Relaxed surfaces of VLaO4 (Pbcn)

Miller indices refer to the conventional cell with roughly a = 5.1 Å, b = 12.0 Å, c = 5.3 Å. A slab's termination, or an adsorbate's site, needn't be the most stable one. Unless it was free, the lattice is the bulk crystal's, which may come from another functional.

A (111) slab (12 La, 48 O and 12 V atoms), relaxed in r2SCAN with the first 24 atoms held:
72
Lattice="7.4019 0 0 3.48 12.7551 0 0 0 25.5643" pbc="T T F"
O 2.253 0.482 11.435
O 5.908 9.814 11.356
O 7.679 7.699 11.705
O 7.869 4.754 11.755
O 6.668 0.279 12.106
V 4.46 2.034 12.271
La 0.76 2.27 12.342
O 4.722 7.505 12.347
V 6.2 8.412 12.271
La 2.5 8.648 12.342
O 3.164 3.127 12.376
O 5.757 3.003 12.789
O 8.604 10.823 12.775
La 4.46 5.177 13.222
O 2.238 6.32 13.217
O 3.797 10.698 13.188
La 6.2 11.555 13.222
V 8.161 5.413 13.293
V 9.901 11.791 13.293
O 4.214 0.791 13.458
O 6.493 9.071 13.81
O 6.683 6.126 13.859
O 1.227 0.588 14.13
O 8.454 4.011 14.208
O 6.158 2.365 7.851
O 9.407 10.982 7.911
O 3.798 8.969 8.2
O 3.814 5.751 8.257
O 1.327 4.077 8.478
O 8.141 8.592 8.614
O 2.755 1.456 8.692
V 9.668 9.553 8.722
V 7.306 3.154 8.848
La 4.031 3.406 8.89
La 5.92 9.704 8.958
O 4.685 11.917 9.189
O 6.325 4.398 9.459
O 5.698 7.354 9.637
O 7.271 11.781 9.601
V 2.505 0.147 9.738
La 7.92 6.313 9.651
V 4.131 6.51 9.701
La 9.693 12.622 9.674
O 7.635 1.963 10.053
O 2.688 7.331 10.229
O 9.885 10.188 10.315
O 4.72 1.687 10.586
O 4.161 5.135 10.715
O 2.799 8.69 14.849
O 9.642 12.139 14.978
O 4.477 3.637 15.25
O 4.272 6.494 15.335
O 6.726 11.863 15.511
V 0.975 0.923 15.827
La 4.669 1.203 15.89
O 8.664 6.471 15.927
V 2.829 7.315 15.864
La 6.442 7.512 15.913
O 7.091 2.044 15.964
O 8.037 9.427 16.105
O 2.275 1.908 16.375
La 8.442 4.121 16.607
La 2.929 10.419 16.674
V 7.056 10.671 16.716
V 4.694 4.272 16.842
O 4.205 12.369 16.872
O 6.221 5.233 16.951
O 5.633 9.748 17.086
O 3.146 8.074 17.307
O 3.162 4.856 17.365
O 4.955 2.843 17.654
O 8.204 11.46 17.713

A (010) slab (4 La, 16 O and 4 V atoms), relaxed in r2SCAN:
24
Lattice="5.0753 0 0 0 5.3879 0 0 0 26.4718" pbc="T T F"
O 1.739 2.889 7.849
O 3.336 5.192 7.849
La 0 1.347 8.752
V 2.538 4.041 8.784
O 3.791 3.182 9.685
O 1.284 4.9 9.685
O 3.829 0.524 10.673
O 1.246 2.17 10.673
V 2.538 1.347 11.501
La 0 4.041 11.683
O 1.826 0.235 12.561
O 3.249 2.459 12.561
O 0.711 2.929 13.91
O 4.364 5.153 13.91
La 2.538 1.347 14.789
V 0 4.041 14.971
O 3.784 3.218 15.799
O 1.292 4.863 15.799
O 3.822 0.488 16.787
O 1.254 2.206 16.787
V 0 1.347 17.688
La 2.538 4.041 17.719
O 0.799 0.195 18.623
O 4.277 2.498 18.623

A (001) slab (8 La, 32 O and 8 V atoms), relaxed in r2SCAN:
48
Lattice="5.0753 0 0 0 12.2084 0 0 0 25.9057" pbc="T T F"
O 2.075 3.571 7.78
O 0.463 9.675 7.78
O 3.451 6.054 8.084
O 4.162 12.158 8.084
V 2.518 4.829 8.81
V 0.02 10.934 8.81
La 2.646 1.57 9.018
La 4.967 7.674 9.018
O 1.105 5.582 9.545
O 1.432 11.686 9.545
O 3.333 3.848 9.998
O 4.28 9.952 9.998
O 0.742 2.342 10.486
O 1.795 8.446 10.486
O 3.806 0.5 10.854
O 3.807 6.605 10.854
La 0.014 4.582 11.55
La 2.523 10.686 11.55
V 0.021 1.323 11.651
V 2.516 7.427 11.651
O 1.27 0.422 12.422
O 1.267 6.526 12.422
O 4.424 2.412 12.757
O 3.189 8.517 12.757
O 1.886 3.692 13.149
O 0.652 9.796 13.149
O 3.808 5.682 13.484
O 3.805 11.787 13.484
V 2.559 4.782 14.254
V 5.054 10.886 14.254
La 2.552 1.522 14.356
La 5.061 7.627 14.356
O 1.268 5.604 15.052
O 1.269 11.708 15.052
O 3.28 3.762 15.42
O 4.333 9.866 15.42
O 0.796 2.256 15.908
O 1.742 8.36 15.908
O 3.643 0.523 16.361
O 3.97 6.627 16.361
La 0.108 4.535 16.888
La 2.429 10.639 16.888
V 5.055 1.275 17.096
V 2.558 7.379 17.096
O 0.913 0.051 17.822
O 1.624 6.155 17.822
O 4.612 2.533 18.126
O 3.001 8.637 18.126

A (101) slab (12 La, 48 O and 12 V atoms), relaxed in r2SCAN:
72
Lattice="7.4019 0 0 0 12.2084 0 0 0 27.4394" pbc="T T F"
O 5.653 8.459 7.925
O 1.119 0.004 8.621
O 0.224 6.706 8.724
O 3.297 9.979 8.791
V 6.022 7.252 9.019
O 4.622 6.193 9.116
La 2.321 7.62 9.215
V 1.878 10.886 9.311
O 0.738 9.607 9.35
La 5.715 10.372 9.392
O 4.699 0.274 9.509
O 0.506 3.602 9.715
O 2.213 5.644 10.548
O 5.97 8.222 10.458
O 3.202 2.359 10.584
La 0.845 1.467 10.848
V 4.492 1.257 10.865
La 4.438 4.551 10.93
V 0.749 4.711 10.918
O 2.157 11.511 10.879
O 5.794 2.342 11.087
O 6.653 5.549 11.264
O 6.7 11.764 11.286
O 2.509 8.434 11.49
O 1.119 3.687 12.236
O 4.171 0.447 12.378
O 4.189 6.472 12.453
O 5.13 9.875 12.458
V 2.74 7.357 12.792
La 6.403 7.608 12.797
V 6.457 10.907 12.769
O 0.328 9.788 12.967
La 2.729 10.652 12.977
O 1.245 6.548 13.104
O 1.22 0.471 13.185
O 4.345 3.791 13.354
O 3.057 8.417 14.085
O 6.157 5.66 14.336
O 6.182 11.737 14.254
La 4.673 1.556 14.462
O 7.074 2.42 14.472
La 0.999 4.6 14.643
V 4.662 4.851 14.648
V 0.945 1.302 14.67
O 2.272 2.333 14.981
O 3.213 5.736 14.987
O 3.231 11.761 15.061
O 6.282 8.521 15.203
O 4.893 3.774 15.95
O 0.702 0.444 16.153
O 0.749 6.66 16.175
O 1.608 9.867 16.352
V 6.653 7.497 16.521
La 2.964 7.658 16.509
O 5.245 0.698 16.561
La 6.557 10.742 16.591
V 2.91 10.951 16.574
O 5.189 6.565 16.891
O 4.199 9.849 16.855
O 1.432 3.986 16.981
O 6.896 8.606 17.724
O 2.703 11.934 17.93
La 1.687 1.836 18.048
V 5.524 1.322 18.129
O 6.664 2.602 18.089
La 5.081 4.588 18.224
O 2.78 6.015 18.324
V 1.38 4.956 18.421
O 4.105 2.229 18.648
O 7.178 5.503 18.716
O 6.283 12.205 18.818
O 1.749 3.75 19.515

A (111) slab (12 La, 48 O and 12 V atoms), relaxed in r2SCAN with the first 26 atoms held:
72
Lattice="7.4019 0 0 3.48 12.7551 0 0 0 27.0887" pbc="T T F"
O 4.532 5.081 11.435
O 5.908 9.814 12.118
O 2.253 0.482 12.197
O 7.869 4.754 12.517
O 7.679 7.699 12.467
O 6.668 0.279 12.869
V 4.46 2.034 13.033
V 6.2 8.412 13.033
La 0.76 2.27 13.105
O 3.164 3.127 13.139
O 4.722 7.505 13.109
La 2.5 8.648 13.105
O 8.604 10.823 13.537
O 5.757 3.003 13.551
La 4.46 5.177 13.984
O 2.238 6.32 13.98
O 3.797 10.698 13.95
La 6.2 11.555 13.984
V 8.161 5.413 14.056
V 9.901 11.791 14.056
O 4.214 0.791 14.22
O 6.683 6.126 14.622
O 6.493 9.071 14.572
O 1.227 0.588 14.892
O 8.454 4.011 14.971
O 2.428 8.744 15.654
O 7.293 2.167 8.18
O 9.476 10.939 8.688
O 3.925 5.785 9.045
O 3.872 8.914 9.008
O 8.237 8.533 9.388
O 2.787 1.449 9.469
V 7.678 3.047 9.492
V 9.737 9.507 9.493
O 1.711 4.106 9.624
La 4.045 3.457 9.739
O 6.46 4.257 9.672
La 6.013 9.693 9.719
O 4.763 11.88 9.958
La 7.967 6.233 10.43
O 5.786 7.388 10.401
O 7.344 11.778 10.388
V 2.565 0.135 10.511
V 4.252 6.507 10.492
La 9.785 12.555 10.481
O 7.551 1.932 10.832
O 2.756 7.192 11.077
O 9.936 10.138 11.097
O 4.732 1.67 11.355
O 9.63 12.155 15.734
O 4.426 3.687 15.992
O 4.204 6.633 16.012
O 6.811 11.893 16.257
V 0.915 0.935 16.578
La 4.577 1.27 16.608
V 2.708 7.318 16.597
O 7.018 2.047 16.701
O 8.575 6.437 16.688
La 6.394 7.592 16.659
O 2.197 1.945 17.13
La 8.349 4.132 17.37
O 7.902 9.568 17.417
La 2.916 10.368 17.35
O 5.249 9.719 17.465
V 4.625 4.318 17.596
V 6.684 10.778 17.597
O 4.173 12.376 17.62
O 6.125 5.292 17.701
O 3.035 8.04 18.044
O 3.088 4.911 18.081
O 4.886 2.886 18.401
O 7.069 11.658 18.908

A (112) slab (20 La, 80 O and 20 V atoms), relaxed in r2SCAN:
120
Lattice="11.4919 0 0 4.4829 12.4382 0 0 0 28.454" pbc="T T F"
O 5.883 4.847 7.897
O 7.636 10.764 8.321
O 4.397 0.887 8.42
O 8.68 0.64 8.727
O 11.603 9.546 8.79
La 5.653 2.81 9.138
La 8.749 8.819 9.104
V 6.152 5.934 9.155
O 7.816 6.497 9.219
O 5.11 7.253 9.156
V 8.328 11.968 9.287
O 10.491 7.163 9.351
O 8.007 3.188 9.542
O 13.426 7.556 9.609
V 9.104 1.865 9.786
V 11.873 8.185 9.755
O 10.603 2.782 9.957
O 9.534 10.947 10.019
O 1.691 4.182 10.181
La 9.589 5.106 10.363
La 11.951 11.443 10.4
O 5.843 4.801 10.452
O 2.803 0.021 10.588
O 11.352 0.179 10.563
O 5.978 0.99 10.738
O 14.172 10.419 10.757
La 3.799 8.144 10.948
La 1.324 1.942 11.022
O 7.523 9.054 11.1
O 8.689 1.089 11.245
O 11.677 8.901 11.314
O 4.146 2.721 11.452
V 13.105 5.078 11.585
O 11.596 5.943 11.6
V 15.32 11.395 11.588
O 3.12 5.943 11.837
O 5.051 10.251 11.946
O 8.854 6.849 12.001
O 5.841 7.053 11.963
V 5.183 1.549 12.155
V 7.377 7.75 12.225
O 8.861 3.944 12.482
O 1.476 3.799 12.72
La 7.359 11.002 12.7
La 5.094 4.785 12.76
O 11.546 12.033 12.868
O 1.35 0.474 13.019
O 6.272 2.51 13.035
O 9.692 10.003 13.14
O 14.584 11.962 13.059
O 4.326 0.489 13.227
La 10.884 7.711 13.308
O 14.504 8.482 13.371
La 8.592 1.523 13.525
O 7.357 8.557 13.705
O 7.161 5.654 13.927
V 8.652 4.76 13.958
V 10.853 10.913 13.968
O 10.964 2.245 14.07
O 12.859 6.4 14.139
O 10.125 5.583 14.315
O 12.02 9.738 14.384
V 0.639 1.07 14.486
O 4.33 6.329 14.527
V 2.84 7.223 14.496
O 4.135 3.426 14.749
La 14.392 10.46 14.929
O 8.479 3.501 15.083
La 12.1 4.272 15.146
O 7.166 11.494 15.227
O 1.8 1.98 15.314
O 8.4 0.021 15.395
O 5.219 9.473 15.419
O 10.141 11.509 15.435
O 15.921 12.388 15.586
La 6.398 7.198 15.694
O 10.016 8.184 15.734
La 4.133 0.981 15.754
O 14.123 8.039 15.972
V 4.115 4.233 16.229
V 6.309 10.434 16.299
O 6.441 1.732 16.508
O 5.651 4.929 16.491
O 2.638 5.134 16.453
O 8.372 6.04 16.617
V 7.664 0.588 16.866
O 11.387 6.04 16.854
V 9.879 6.905 16.869
O 7.346 9.262 17.002
O 11.307 3.082 17.14
O 14.295 10.894 17.209
O 3.969 2.929 17.354
La 10.168 10.041 17.432
La 7.693 3.839 17.506
O 8.812 1.564 17.697
O 5.514 10.993 17.716
O 11.632 11.804 17.891
O 8.689 11.962 17.866
O 5.649 7.182 18.002
La 11.033 0.54 18.054
La 13.394 6.877 18.091
O 9.801 7.801 18.273
O 1.958 1.035 18.435
O 12.38 9.201 18.497
V 11.11 3.798 18.699
V 13.88 10.118 18.668
O 9.557 4.427 18.845
O 3.485 8.795 18.912
O 12.493 4.82 19.103
V 3.164 0.015 19.167
O 3.676 5.486 19.235
O 6.381 4.73 19.298
V 5.34 6.048 19.299
La 5.838 9.172 19.316
La 2.743 3.164 19.35
O 11.38 2.437 19.664
O 14.304 11.343 19.727
O 7.095 11.095 20.034
O 3.856 1.219 20.133
O 5.609 7.136 20.557

A (221) slab (20 La, 80 O and 20 V atoms), relaxed in r2SCAN with the first 56 atoms held:
120
Lattice="11.9111 0 0 2.1626 13.0433 0 0 0 27.9054" pbc="T T F"
La 9.611 0.829 11.801
La 1.219 4.076 11.807
O 3.435 5.229 11.769
O 8.476 6.198 11.839
La 10.693 7.351 11.801
La 2.3 10.598 11.807
O 10.463 11.744 11.75
O 3.611 12.726 11.857
O 5.413 3.306 12.118
O 8.935 3.292 12.08
O 11.83 1.941 12.399
O 12.909 6.459 12.533
O 8.026 12.973 12.514
O 2.518 2.08 12.768
V 4.737 4.711 12.794
V 5.818 11.233 12.794
V 1.219 1.002 12.963
V 2.3 7.524 12.963
O 4.518 10.155 12.989
O 6.039 5.777 13.224
O 13.085 12.305 13.242
O 7.118 10.294 13.358
O 1.624 8.929 13.639
O 10.013 8.943 13.677
O 10.472 6.037 13.917
O 5.589 12.552 13.899
O 8.485 0.491 14.006
La 4.737 1.637 13.95
La 8.255 4.884 13.955
O 3.602 7.006 13.988
La 5.818 8.159 13.95
La 9.337 11.406 13.955
O 4.061 4.1 14.229
O 12.45 4.114 14.266
O 6.956 2.749 14.548
O 0.989 0.738 14.663
O 8.035 7.267 14.681
O 9.555 2.888 14.917
V 11.774 5.519 14.943
V 12.855 12.041 14.943
V 8.255 1.81 15.111
V 9.337 8.332 15.111
O 11.555 10.963 15.137
O 6.048 0.07 15.391
O 1.165 6.585 15.373
O 2.244 11.102 15.507
O 8.661 9.737 15.788
O 5.138 9.751 15.825
O 10.463 0.317 16.048
La 11.774 2.446 16.099
La 3.381 5.692 16.104
O 5.598 6.845 16.066
O 10.639 7.814 16.137
La 12.855 8.967 16.099
La 4.462 12.214 16.104
O 3.611 1.299 16.155
O 2.079 3.28 7.303
O 3.439 8.548 8.03
O 5.646 10.699 8.225
V 2.551 3.639 8.79
O 4.252 4.164 8.816
V 4.328 9.741 8.828
O 1.835 5.077 9.501
O 7.951 7.493 9.465
O 8.376 4.269 9.569
La 3.752 6.585 9.628
O 3.414 10.953 9.711
La 7.434 9.824 9.755
O 8.47 11.93 9.774
La 4.812 13.022 9.763
O 2.147 2.338 9.909
La 6.232 3.39 9.853
O 5.15 8.724 9.897
O 9.941 9.538 10.019
O 4.812 1.134 10.125
O 10.341 2.414 10.098
O 12.417 11.518 10.084
O 5.905 5.773 10.386
O 7.418 1.294 10.592
V 9.663 3.848 10.618
V 11.149 10.572 10.707
V 6.108 0.207 10.786
V 7.255 6.83 10.824
O 10.951 5.018 10.994
O 6.06 11.538 11.098
O 2.918 8.111 11.488
O 12.026 9.407 11.607
O 6.837 8.243 11.678
O 7.236 4.8 16.228
O 2.048 3.636 16.299
O 11.156 4.932 16.417
O 8.014 1.505 16.808
O 3.122 8.025 16.911
V 6.819 6.214 17.082
V 7.965 12.837 17.12
V 2.925 2.471 17.199
V 4.41 9.195 17.287
O 6.655 11.749 17.313
O 8.169 7.27 17.52
O 1.656 1.525 17.821
O 3.733 10.63 17.807
O 9.261 11.909 17.78
O 4.132 3.506 17.886
O 8.923 4.319 18.008
O 11.926 10.706 17.996
La 9.262 0.022 18.142
O 5.604 1.113 18.132
La 6.64 3.22 18.15
La 7.842 9.653 18.052
O 10.66 2.091 18.194
La 10.321 6.458 18.278
O 5.698 8.774 18.336
O 6.123 5.551 18.44
O 12.239 7.966 18.405
V 9.746 3.303 19.077
O 9.822 8.88 19.089
V 11.523 9.405 19.115
O 8.428 2.344 19.681
O 10.634 4.495 19.875
O 11.995 9.763 20.602

A (121) slab (16 La, 64 O and 16 V atoms), relaxed in r2SCAN:
96
Lattice="7.4019 0 0 -0.4418 14.2702 0 0 0 31.9661" pbc="T T F"
O 5.827 6.036 8.606
O 3.244 7.32 9.631
O 0.191 9.026 9.684
V 4.65 6.303 9.818
La 0.411 6.643 9.772
O -0.017 12.072 10.446
O 4.261 4.891 10.672
O 4.362 11.586 10.732
O 5.555 14.081 10.682
O 5.642 7.263 10.842
O 0.513 4.627 10.978
V 5.85 12.492 11.077
La 4.1 9.142 11.303
V 0.414 9.409 11.288
La 2.122 12.665 11.375
O 1.91 10.314 11.456
O 0.826 7.842 11.876
O 6.324 9.924 12.032
O 1.25 0.407 12.095
O 2.696 2.814 12.307
O 3.833 0.248 12.494
V 0.419 4.459 12.663
O 6.032 12.7 12.805
La 6.242 0.85 12.856
V 2.502 1.263 12.906
La 4.062 4.683 12.967
O 3.796 7.257 12.954
O 6.535 5.452 13.16
O 0.101 2.897 13.363
O 1.738 5.253 13.446
O 3.794 10.13 13.555
O 1.985 12.225 13.774
O 4.772 2.518 14.088
O 0.842 9.747 14.119
La 0.547 7.26 14.344
V 2.311 10.634 14.32
La 6.031 10.852 14.397
O 2.195 1.153 14.625
V 4.205 7.522 14.577
O 5.719 8.373 14.645
O 4.454 5.936 15.128
O 6.688 0.85 15.3
O 2.756 8.125 15.31
O 4.672 12.841 15.404
V 4.489 2.532 15.789
La 0.771 2.736 15.895
O -0.135 12.606 15.88
O 0.461 5.281 16
O 2.577 10.902 15.966
O 3.173 3.577 16.086
La 2.267 13.447 16.071
V 5.951 13.651 16.177
O 5.768 3.342 16.562
O 4.194 1.062 16.666
O 0.282 8.058 16.656
O 5.986 10.247 16.838
O 1.285 0.76 17.341
O 4.721 7.81 17.321
V 6.235 8.661 17.389
La 4.409 5.331 17.569
V 0.728 5.549 17.646
La 2.491 8.923 17.622
O 2.196 6.436 17.847
O 5.668 13.665 17.878
O 1.054 3.958 18.192
O 6.646 6.053 18.411
O 1.3 10.93 18.52
O 2.938 13.286 18.603
O 3.905 10.731 18.806
O 6.644 8.926 19.012
La 6.378 11.5 18.999
V 0.978 0.65 19.06
La 4.64 1.063 19.11
O 4.408 3.483 19.161
V 2.619 11.724 19.303
O 7.049 1.665 19.472
O 0.342 13.369 19.659
O 2.23 1.506 19.871
O 4.116 6.259 19.935
O 2.212 8.341 20.09
O 1.128 5.869 20.51
La 0.916 3.518 20.591
V 2.624 6.774 20.678
La 6.341 7.041 20.663
V 4.59 3.691 20.89
O 2.525 11.556 20.988
O 4.799 8.92 21.124
O 6.078 4.597 21.234
O 4.885 2.102 21.284
O 6.179 11.292 21.294
O 3.055 4.111 21.52
V 5.791 9.88 22.149
La 2.627 9.54 22.194
O 2.848 7.157 22.282
O -0.205 8.863 22.335
O 4.613 10.147 23.36

A (110) slab (12 La, 48 O and 12 V atoms), relaxed in r2SCAN:
72
Lattice="5.3879 0 0 0 13.2214 0 0 0 28.522" pbc="T T F"
O 3.213 4.416 7.913
O 4.869 11.027 7.913
O 3.477 0.193 8.294
O 4.605 6.804 8.294
La 4.3 2.325 8.393
La 3.782 8.936 8.393
O 0.891 1.025 8.459
O 1.802 7.636 8.459
V 4.043 5.375 9.01
V 4.039 11.986 9.01
O 5.328 4.257 9.364
O 2.754 10.868 9.364
V 1.465 1.176 10.035
O 2.592 2.471 10.035
V 1.228 7.787 10.035
O 0.102 9.081 10.035
O 3.122 5.65 10.467
O 4.96 12.261 10.467
O 0.127 1.882 10.863
O 2.567 8.493 10.863
O 0.488 6.527 10.972
O 2.206 13.138 10.972
La 1.337 4.225 11.365
La 1.356 10.836 11.365
La 4.087 0.429 12.462
La 3.995 7.04 12.462
O 2.947 2.72 12.739
O 5.135 9.331 12.739
O 4.829 4.753 12.927
O 3.252 11.364 12.927
O 2.142 5.598 13.25
O 0.552 12.209 13.25
V 4.072 3.443 13.773
V 4.01 10.054 13.773
O 5.231 2.21 13.951
O 2.85 8.821 13.951
O 2.538 0.504 14.571
O 0.156 7.115 14.571
V 1.316 5.882 14.749
V 1.378 12.493 14.749
O 3.246 3.727 15.272
O 4.836 10.338 15.272
O 0.559 4.571 15.595
O 2.135 11.182 15.595
O 2.441 6.605 15.783
O 0.253 13.215 15.783
La 1.393 2.285 16.06
La 1.301 8.895 16.06
La 4.05 5.1 17.157
La 4.031 11.711 17.157
O 4.9 2.798 17.55
O 3.182 9.408 17.55
O 2.821 0.832 17.659
O 5.261 7.442 17.659
O 2.266 3.675 18.055
O 0.428 10.285 18.055
O 5.285 0.243 18.487
V 4.159 1.538 18.487
O 2.796 6.854 18.487
V 3.922 8.149 18.487
O 0.06 5.068 19.158
O 2.634 11.678 19.158
V 1.345 3.95 19.512
V 1.349 10.561 19.512
La 1.606 0.389 20.129
O 3.585 1.689 20.063
La 1.088 6.999 20.129
O 4.496 8.3 20.063
O 0.783 2.521 20.228
O 1.911 9.132 20.228
O 2.175 4.909 20.609
O 0.519 11.519 20.609

A (131) slab (16 La, 64 O and 16 V atoms), relaxed in r2SCAN:
96
Lattice="7.4019 0 0 3.0382 16.4887 0 0 0 29.5718" pbc="T T F"
O 9.254 10.108 8.532
O 1.268 1.257 8.941
O 4.33 1.39 9.033
O 2.574 3.597 9.396
V 2.74 1.933 9.486
V 8.082 10.158 9.775
La 3.857 10.488 9.758
O 6.644 11.158 9.772
La 6.49 1.784 9.968
O 3.598 12.829 10.11
O 7.744 8.61 10.373
O 4.011 8.298 10.575
O 4.972 3.799 10.858
O 9.058 10.965 10.938
O 2.667 1.76 11.246
O 3.05 16.085 11.229
O 7.541 3.552 11.253
O 6.294 6.144 11.492
La 2.521 4.167 11.675
La 7.468 12.673 11.723
V 6.174 4.5 11.805
V 3.804 12.907 11.762
O 7.659 15.191 11.795
O 5.213 13.877 12.046
O 4.258 11.277 12.089
O 5.63 1.209 12.192
V 3.903 7.819 12.197
V 9.102 16.042 12.278
La 5.412 16.257 12.474
O 3.642 6.145 12.571
La 7.544 7.89 12.551
O 9.737 13.402 12.565
O 2.606 8.679 12.878
O 7.266 10.471 12.984
O 5.224 8.424 13.121
O 8.344 5.559 13.162
O 5.735 4.133 13.471
O 1.113 1.5 13.812
O 9.534 15.901 13.923
O 2.786 3.735 14.114
O 7.242 13.088 14.07
O 3.669 1.114 14.329
La 3.99 10.209 14.435
La 6.103 1.939 14.585
V 7.684 10.448 14.615
V 2.39 2.164 14.74
O 4.285 12.674 14.686
O 5.499 15.138 14.685
V 8.05 5.285 14.832
O 7.98 8.8 14.886
O 9.193 11.265 14.886
La 4.337 5.51 14.987
V 5.794 13.491 14.957
La 9.488 13.729 15.137
O 6.771 6.336 15.243
O 7.654 3.714 15.457
O 6.237 10.85 15.502
O 3.944 8.037 15.649
O 1.925 5.949 15.76
O 4.705 3.316 16.101
O 2.096 1.89 16.41
O 8.254 15.514 16.451
O 6.212 13.467 16.588
O 3.47 15.259 16.694
O 6.798 1.304 17
O 3.742 10.536 17.007
La 5.935 16.048 17.021
La 8.066 7.681 17.098
V 4.376 7.896 17.294
O 4.81 6.24 17.38
V 9.575 16.12 17.375
O 8.266 10.061 17.526
O 9.22 12.661 17.482
V 4.266 2.949 17.766
O 5.819 8.748 17.777
V 2.272 11.032 17.81
La 6.01 11.265 17.849
La 7.919 3.283 17.896
O 4.146 1.305 18.08
O 2.899 3.897 18.319
O 7.773 5.69 18.326
O 3.026 7.854 18.342
O 4.421 12.974 18.634
O 5.468 3.65 18.714
O 9.467 15.64 18.997
O 5.734 15.328 19.198
O 2.478 11.11 19.462
La 3.95 5.665 19.604
O 6.834 12.78 19.799
La 9.622 13.45 19.814
V 5.396 13.781 19.797
V 7.7 5.517 20.086
O 7.866 3.852 20.176
O 6.11 6.06 20.539
O 1.771 6.192 20.631
O 4.225 13.83 21.04

A (131) slab (24 La, 96 O and 24 V atoms), relaxed in r2SCAN:
144
Lattice="7.4019 0 0 3.0382 16.4887 0 0 0 35.0425" pbc="T T F"
O 1.895 10.119 8.55
O 0.956 1.487 8.892
O 4.052 1.56 8.85
V 2.491 2.076 9.414
O 2.394 3.747 9.404
La 6.19 2.055 9.8
V 8.121 10.152 9.79
La 3.888 10.498 9.798
O 6.691 11.164 9.8
O 3.635 12.841 10.158
O 7.764 8.602 10.372
O 4.005 8.297 10.61
O 4.858 3.901 10.853
O 9.098 10.926 10.97
O 2.552 1.807 11.15
O 7.422 3.676 11.217
O 3.305 15.761 11.381
O 6.23 6.243 11.523
La 2.419 4.224 11.7
O 7.79 15.147 11.654
V 6.084 4.602 11.815
La 7.517 12.647 11.768
V 3.856 12.927 11.805
O 5.848 1.149 11.958
O 4.29 11.286 12.108
O 5.316 13.837 12.087
V 3.913 7.82 12.233
V 9.244 15.959 12.195
La 5.547 16.226 12.387
O 3.616 6.149 12.622
La 7.56 7.942 12.573
O 9.762 13.355 12.615
O 2.621 8.692 12.91
O 7.281 10.485 13.033
O 5.234 8.444 13.146
O 8.275 5.584 13.23
O 5.712 4.176 13.473
O 1.202 1.468 13.73
O 9.464 15.92 13.894
O 3.789 1.162 14.054
O 2.786 3.731 14.093
O 7.24 13.182 14.142
La 6.183 1.936 14.428
La 4.003 10.235 14.438
V 2.499 2.11 14.627
O 4.289 12.732 14.623
V 7.676 10.452 14.676
O 5.462 15.22 14.742
V 8 5.259 14.901
O 7.952 8.791 14.916
O 9.181 11.295 14.903
V 5.76 13.567 14.982
La 4.281 5.49 15.052
La 9.482 13.751 15.128
O 6.693 6.245 15.387
O 7.706 3.641 15.469
O 6.208 10.881 15.494
O 3.956 7.975 15.657
O 1.878 5.926 15.804
O 4.719 3.202 16.017
O 2.261 1.749 16.3
O 8.163 15.501 16.463
O 6.036 13.506 16.66
O 6.657 1.298 16.798
O 3.356 15.224 16.778
O 3.732 10.704 16.886
La 7.967 7.71 17.146
La 5.767 15.969 17.205
V 4.26 7.877 17.324
O 8.198 10.223 17.387
V 9.455 16.155 17.351
O 4.579 6.217 17.518
O 9.341 12.754 17.525
V 4.465 2.817 17.692
O 5.722 8.749 17.656
V 2.258 11.095 17.718
La 0.751 3.003 17.837
La 5.953 11.262 17.897
O 4.225 1.185 18.245
O 2.786 8.268 18.156
O 3.162 3.748 18.265
O 7.884 5.466 18.383
O 5.757 3.471 18.579
O 1.219 0.734 18.742
O 9.201 15.77 19.025
O 4.64 13.046 19.238
O 2.562 10.997 19.385
O 7.712 8.091 19.549
O 6.214 15.331 19.573
O 7.227 12.727 19.656
La 4.438 5.221 19.915
La 9.639 13.482 19.99
V 8.16 5.404 20.06
O 4.739 7.677 20.139
O 5.968 10.181 20.127
V 5.92 13.713 20.141
O 1.056 3.752 20.301
V 0.981 0.373 20.416
O 2.229 6.239 20.42
V 6.244 8.52 20.367
La 4.699 0.548 20.615
La 2.515 8.737 20.605
O 6.68 5.789 20.9
O 3.732 15.241 20.949
O 7.093 1.321 20.989
O 4.456 3.052 21.148
O 2.278 1.015 21.312
O 8.208 14.796 21.569
O 5.645 13.388 21.813
O 8.686 10.528 21.897
O 6.639 8.486 22.01
O 3.898 10.28 22.132
O 4.159 5.617 22.427
O 2.902 12.823 22.421
La 6.36 11.03 22.469
La 0.971 2.746 22.655
V 4.676 3.013 22.847
V 2.605 11.152 22.809
O 2.228 7.686 22.935
O 1.202 5.135 22.955
O 5.034 1.334 23.085
V 2.662 6.045 23.237
V 7.836 14.37 23.227
La 6.403 6.325 23.275
La 4.099 14.748 23.343
O 6.13 3.825 23.388
O 7.69 12.729 23.519
O 3.214 3.21 23.662
O 6.498 15.296 23.825
O 0.928 0.676 23.893
O 4.822 8.045 24.072
O 9.062 15.071 24.19
O 2.513 10.674 24.432
O 6.156 10.37 24.671
O 2.883 6.131 24.885
La 4.692 0.428 25.242
O 7.229 7.808 25.242
La 2.63 8.474 25.244
V 5.799 8.82 25.253
V 0.989 0.407 25.629
O 4.124 15.225 25.638
O 6.83 0.923 26.192
O 2.524 0.996 26.151
O 4.623 8.853 26.492
